Relaxed structures: amorphous Al53Si35Mg12 oxide

A learned potential made each cell by melting and quenching, and DFT then relaxed it at 0 K.

A cell of the glass, with its volume free (Al20Mg4O62Si14), relaxed in r2SCAN+rVV10:
100
Lattice="10.632 0 0 0 10.632 0 0 0 10.632" pbc="T T T"
Si 8.28 5.012 0.05
O 1.794 4.472 0.225
O 5.773 10.205 0.168
O 5.481 7.232 0.502
O 9.701 4.218 0.611
O 1.417 9.69 0.582
O 0.623 2.074 0.777
Al 2.354 8.09 0.837
O 7.725 8.78 0.924
Si 2.735 0.033 1.009
O 7.8 1.045 1.058
Al 5.901 8.779 1.225
Al 9.583 1.039 1.287
O 3.613 9.284 1.299
O 7.75 5.253 1.543
Mg 2.721 4.913 2.008
O 2.041 6.971 2.142
Mg 6.019 6.233 2.187
Al 8.783 3.86 2.331
O 2.391 0.934 2.35
O 4.587 4.849 2.431
O 10.297 10.53 2.405
Al 6.802 1.429 2.501
O 9.699 2.366 2.553
O 5.091 2.018 2.681
Al 0.868 2.093 2.657
O 7.277 3.091 2.874
O 5.721 8.178 2.908
O 1.431 3.761 3.016
Al 5.68 3.799 3.291
Al 3.822 1.073 3.415
O 9.548 4.896 3.6
O 7.003 0.274 3.734
Si 1.951 7.532 3.712
O 1.329 9.025 3.706
O 6.751 5.436 3.854
Si 0.216 10.209 3.861
O 4.267 10.152 3.913
Si 4.772 8.661 4.143
Al 0.63 4.75 4.247
O 3.474 7.642 4.236
O 0.758 1.126 4.306
Si 8.207 5.414 4.527
O 1.219 6.349 4.499
O 3.212 2.021 4.785
O 9.842 9.67 4.98
O 5.507 3.333 5.058
O 8.761 6.758 5.201
Al 6.828 0.296 5.416
O 8.225 4.247 5.612
O 1.405 3.934 5.722
O 5.31 8.461 5.673
Al 1.457 1.937 5.763
Si 4.421 2.309 5.868
O 7.978 1.637 6.02
Al 7.021 3.154 6.002
O 5.42 1.09 6.162
O 7.588 9.611 6.278
O 4.013 5.916 6.403
Si 9.201 9.451 6.44
Al 2.86 4.667 6.634
Al 4.003 7.68 6.633
O 10.471 2.473 6.705
O 2.096 0.71 6.769
Si 8.86 6.607 6.853
O 2.605 8.674 6.869
O 3.696 3.171 6.995
Si 9.191 1.582 7.17
O 9.538 8.074 7.194
O 9.692 0.074 7.342
O 9.848 5.439 7.296
O 7.318 6.575 7.349
Al 0.284 4.128 7.533
O 6.451 3.638 7.589
Mg 5.634 5.505 7.646
Mg 6.632 8.454 7.555
Si 2.494 10.077 7.68
O 1.825 5.014 8.003
O 4.978 7.608 8.179
O 3.926 10.298 8.419
O 8.432 2.13 8.481
O 1.239 9.963 8.75
Si 6.995 2.806 8.884
O 0.18 3.334 9.082
O 7.7 9.188 9.086
O 5.991 1.659 9.3
O 4.349 5.258 9.275
Al 2.605 5.335 9.521
Al 4.742 0.52 9.677
Al 4.557 6.957 9.727
O 8.437 6.313 9.829
O 7.338 3.887 10.021
Si 0.246 9.695 9.964
O 2.778 7.065 10.122
Al 8.549 8.002 10.146
O 10.293 8.223 10.13
O 9.67 0.103 10.357
Al 7.587 10.308 10.502
O 3.374 1.046 10.623
Si 0.47 3.49 10.61

A cell of the glass, with its volume free (Al20Mg4O60Si13), relaxed in r2SCAN+rVV10:
97
Lattice="10.5204 0 0 0 10.5204 0 0 0 10.5204" pbc="T T T"
Si 0.84 1.595 0.123
Al 7.634 4.551 0.079
Al 5.639 9.607 0.542
Mg 3.487 1.064 0.563
O 1.212 5.425 0.553
Al 4.983 5.374 0.56
Al 3.389 7.987 0.922
O 10.449 0.661 1.089
O 1.996 2.333 1.064
O 5.749 3.827 1.08
O 3.911 9.69 1.061
O 8.849 4.049 1.306
O 5.635 1.352 1.528
O 4.149 6.537 1.499
O 6.621 9.507 2.008
Al 1.195 5.908 2.21
O 1.877 7.697 2.206
Si 9.96 1.055 2.599
O 8.379 1.171 2.625
Al 5.159 3.002 2.562
Al 1.919 2.894 2.8
Al 6.754 0.703 2.865
Si 8.915 4.622 2.858
O 7.411 5.316 2.864
O 10.162 5.628 2.923
O 3.616 2.176 2.964
O 0.246 2.407 3.004
O 2.241 4.682 3.041
Al 7.045 8.578 3.447
O 4.868 4.716 3.503
O 8.73 8.282 3.617
O 10.386 10.366 3.62
O 6.274 2.314 3.728
Si 2.123 8.438 3.666
O 2.75 9.894 3.732
Si 6.218 5.646 3.909
O 6.07 7.224 3.876
O 8.783 3.674 4.212
Al 3.37 0.929 4.263
Al 3.323 5.393 4.327
O 3.2 7.361 4.335
Si 9.857 9.062 4.421
O 6.649 10.091 4.431
O 0.789 8.209 4.599
O 2.087 1.974 4.834
Al 7.192 3.19 4.892
O 6.669 4.882 5.327
O 4.596 0.765 5.446
O 2.088 5.397 5.596
O 4.554 6.01 5.712
O 4.971 8.701 5.847
Si 5.675 10.165 5.795
Si 3.915 7.514 5.869
Mg 9.529 3.094 5.995
O 9.476 9.243 5.973
O 10.396 1.278 6.224
Si 1.363 1.927 6.265
O 7.598 2.325 6.321
O 0.847 3.442 6.609
Mg 0.785 7.829 6.796
Al 5.853 5.585 6.922
Si 1.97 4.595 6.973
O 2.799 7.744 7.002
O 6.396 10.328 7.224
Al 9.862 10.422 7.18
O 3.29 3.733 7.267
O 9.947 6.652 7.302
O 2.277 1.226 7.365
O 8.78 4.204 7.412
O 7.329 6.278 7.714
O 5.82 4.015 7.797
O 0.836 9.646 7.83
Al 7.405 3.168 7.852
Si 8.873 5.746 7.972
O 5.034 6.867 7.993
O 8.672 0.386 8.325
O 1.518 5.353 8.313
Si 2.148 10.481 8.369
O 3.557 9.769 8.462
Al 4.297 3.551 8.643
Al 3.857 8.068 8.625
Si 7.302 10.109 8.577
O 7.556 8.582 8.952
Al 6.461 7.225 9.097
O 7.353 2.99 9.643
O 8.927 5.408 9.594
O 4.523 2.152 9.665
O 0.133 2.595 9.66
O 3.835 4.843 9.817
Al 2.314 5.768 9.779
O 6.48 0.256 9.89
O 1.858 0.532 9.877
O 2.688 7.488 9.863
O 5.214 8.235 10.018
O 6.5 5.899 10.337
Al 6.096 2.003 10.444
Mg 10.331 4.312 10.357

A cell of the glass, with its volume free (Al20Mg5O61Si13), relaxed in r2SCAN+rVV10:
99
Lattice="10.542 0 0 0 10.542 0 0 0 10.542" pbc="T T T"
Si 4.666 6.811 0.225
Si 0.904 0.245 0.262
O 7.216 9.189 0.476
Si 0.634 4.915 0.552
O 3.256 6.273 0.783
O 1.376 9.387 0.923
Mg 7.126 0.498 1.042
O 6.264 2.329 1.01
O 9.617 4.926 0.958
Al 1.948 2.486 1.181
Si 8.648 6.191 1.213
O 0.3 1.372 1.283
O 3.552 3.441 1.346
O 9.198 7.763 1.262
O 5.607 7.147 1.468
Al 6.255 8.696 1.848
O 1.342 4.929 2.021
Al 3.134 5.057 2.01
O 5.471 10.302 2.011
Al 5.075 2.991 2.104
O 8.581 0.242 2.246
O 7.803 5.767 2.482
Al 9.035 9.065 2.709
Al 1.611 9.403 2.716
Al 9.992 1.108 2.816
O 5.521 4.501 2.788
O 3.049 10.278 2.942
O 1.784 2.456 2.966
O 1.831 7.755 3.03
O 7.281 8.69 3.233
Si 4.522 0.192 3.251
O 0.105 10.051 3.286
O 4.487 1.871 3.415
Si 6.745 5.189 3.591
O 3.293 5.64 3.604
O 9.758 2.636 3.734
Mg 0.825 4.078 3.828
O 9.366 7.868 3.984
Si 2.274 6.725 4.164
Al 2.839 2.306 4.34
O 7.51 3.966 4.366
O 6.457 6.447 4.569
O 5.174 10.153 4.616
O 0.833 6.062 4.734
Al 7.669 7.745 4.723
Si 8.536 2.815 4.84
O 7.852 1.364 4.983
O 2.35 3.75 5.203
O 2.555 0.926 5.308
O 3.033 7.446 5.412
Al 10.272 7.366 5.359
Al 6.616 0.254 5.533
Mg 4.739 8.452 5.727
O 6.994 9.062 5.944
O 9.338 3.447 6.142
O 8.716 7.253 6.236
O 0.591 8.521 6.378
Al 2.391 4.69 6.712
Si 2.591 0.386 6.796
O 5.883 1.19 6.775
O 3.288 9.46 6.884
Al 2.229 7.934 6.98
O 4.017 4.918 7.303
O 1.587 6.214 7.323
Al 8.151 8.564 7.31
O 1.173 3.662 7.529
O 4.81 7.459 7.523
O 1.186 0.396 7.604
Si 10.088 3.662 7.564
O 6.699 5.507 7.604
O 9.021 10.145 7.558
O 3.403 1.534 7.713
Si 5.159 5.857 7.921
Al 0.19 9.45 7.991
Si 4.992 1.26 8.095
O 9.611 5.129 8.236
O 9.836 2.373 8.492
Al 0.33 6.666 8.553
O 7.029 8.362 8.65
O 9.528 7.947 8.713
O 1.491 8.294 8.667
Al 9.046 0.872 8.794
Mg 1.622 2.177 8.754
Al 5.286 8.739 8.763
Al 7.867 5.26 8.851
O 5.113 10.427 8.885
O 5.403 2.51 9.047
O 5.172 5.825 9.592
O 7.603 3.832 9.734
O 10.313 10.448 9.679
O 7.643 1.215 9.766
Si 6.719 2.569 9.98
Al 8.214 8.152 10.036
O 4.199 8.204 10.057
O 0.863 6.238 10.181
O 7.918 6.383 10.264
O 2.193 1.167 10.39
O 1.205 3.553 10.436
Mg 2.16 7.829 10.48

A cell of the glass, with its volume free (Al20Mg4O60Si13), relaxed in r2SCAN+rVV10:
97
Lattice="10.4193 0 0 0 10.4193 0 0 0 10.4193" pbc="T T T"
O 3.03 3.633 0.245
Al 6.763 3.751 0.237
O 6.903 5.524 0.2
O 2.76 0.984 0.299
Al 1.064 1.227 0.25
O 4.921 9.948 0.337
O 8.214 2.814 0.481
Si 6.467 9.566 0.543
O 6.532 7.906 0.591
O 0.914 5.335 1.02
Al 0.434 6.969 0.969
O 5.556 3.157 1.346
O 9.191 7.251 1.397
Si 3.958 3.529 1.53
Al 7.555 6.645 1.564
O 0.902 1.637 1.919
O 6.857 10.236 1.977
O 4.312 5.073 2.071
O 7.75 5.052 2.455
O 0.805 8.02 2.468
O 3.453 2.57 2.731
O 3.337 7.558 2.662
O 8.959 0.985 2.956
Al 2.301 1.303 2.989
Mg 6.188 3.953 3.112
O 7.593 7.727 3.113
Si 7.443 0.644 3.241
Al 10.215 2.107 3.181
Si 3.969 6.176 3.196
Al 9.437 7.812 3.189
O 2.509 10.027 3.196
Si 2.145 8.489 3.321
O 6.586 1.969 3.71
O 9.663 3.622 3.709
Si 8.748 4.926 3.763
O 9.78 6.184 3.921
O 5.432 6.449 3.9
O 2.945 5.451 4.198
O 1.175 1.777 4.338
Al 6.324 8.033 4.265
O 5.059 9.211 4.495
O 9.715 8.894 4.591
O 7.483 10.123 4.624
Mg 1.117 6.017 4.813
O 1.816 7.934 4.846
O 5.152 3.925 4.902
O 7.606 4.778 4.9
Al 5.89 2.343 5.289
Si 8.841 9.818 5.537
Al 6.161 5.622 5.578
Al 3.557 4.605 5.684
O 4.559 1.257 5.762
O 6.791 7.346 5.845
O 9.568 0.871 5.942
Si 4.736 9.978 5.864
Al 0.776 1.752 6.009
O 1.78 4.537 6.05
O 4.536 5.912 6.364
O 3.291 9.65 6.436
Al 2.016 8.49 6.536
O 7.023 2.124 6.598
O 10.203 3.126 6.687
O 9.907 5.683 6.841
Al 8.711 2.194 6.88
O 5.941 9.872 6.949
O 8.395 9.306 7.023
O 1.956 1.643 7.199
Si 0.604 4.54 7.186
O 6.709 4.888 7.248
Al 3.625 1.756 7.283
O 4.235 3.475 7.251
Al 6.846 8.328 7.345
O 2.47 7.137 7.491
O 0.742 9.172 7.586
Al 8.389 5.573 7.772
Al 4.085 6.779 7.833
Si 5.44 4.236 8.125
Mg 6.419 1.022 8.343
O 5.378 7.848 8.388
O 7.725 7.059 8.451
O 4.416 0.979 8.637
O 8.802 1.621 8.56
O 1.313 4.612 8.584
O 8.867 4.213 8.777
Mg 9.106 10.012 8.762
O 4.83 5.516 8.968
O 6.118 3.143 9.103
Si 1.246 9.017 9.132
O 2.839 9.287 9.277
Al 6.264 6.788 9.543
Si 9.155 2.874 9.617
O 7.298 10.078 9.655
Si 3.739 0.088 9.841
O 0.352 10.269 9.844
O 0.797 7.708 9.89
O 0.323 2.726 10.039
Al 1.46 4.248 10.25
